Relaxed surfaces of Sc3GaN (Pm-3m)

Miller indices refer to the conventional cell with roughly a = 4.4 Å. A slab's termination, or an adsorbate's site, needn't be the most stable one. Unless it was free, the lattice is the bulk crystal's, which may come from another functional.

A (100) slab with O added as an adsorbate (Ga4N4OSc12), relaxed in RPBE with the first 10 atoms held:
21
Lattice="4.4243 4.4243 0 -4.4243 4.4243 0 0 0 21.5364" pbc="T T F"
Sc -2.212 2.212 6.205
Sc 2.212 2.212 6.205
Ga 0 0 6.452
Ga 0 4.424 6.452
N -2.212 2.212 8.412
Sc 0 2.212 8.412
N 2.212 2.212 8.412
Sc -2.212 4.424 8.412
Sc 2.212 4.424 8.412
Sc 0 6.636 8.412
Ga 0 0 10.54
Sc -2.21 2.214 10.672
Ga 0 4.424 10.719
Sc -2.21 6.635 10.672
N -2.212 2.212 12.853
N 2.213 2.212 12.853
Sc 0.002 2.128 13.002
Sc -2.285 4.424 13.004
Sc 2.291 4.424 13
Sc 0.002 6.72 13.002
O 4.423 4.424 13.641
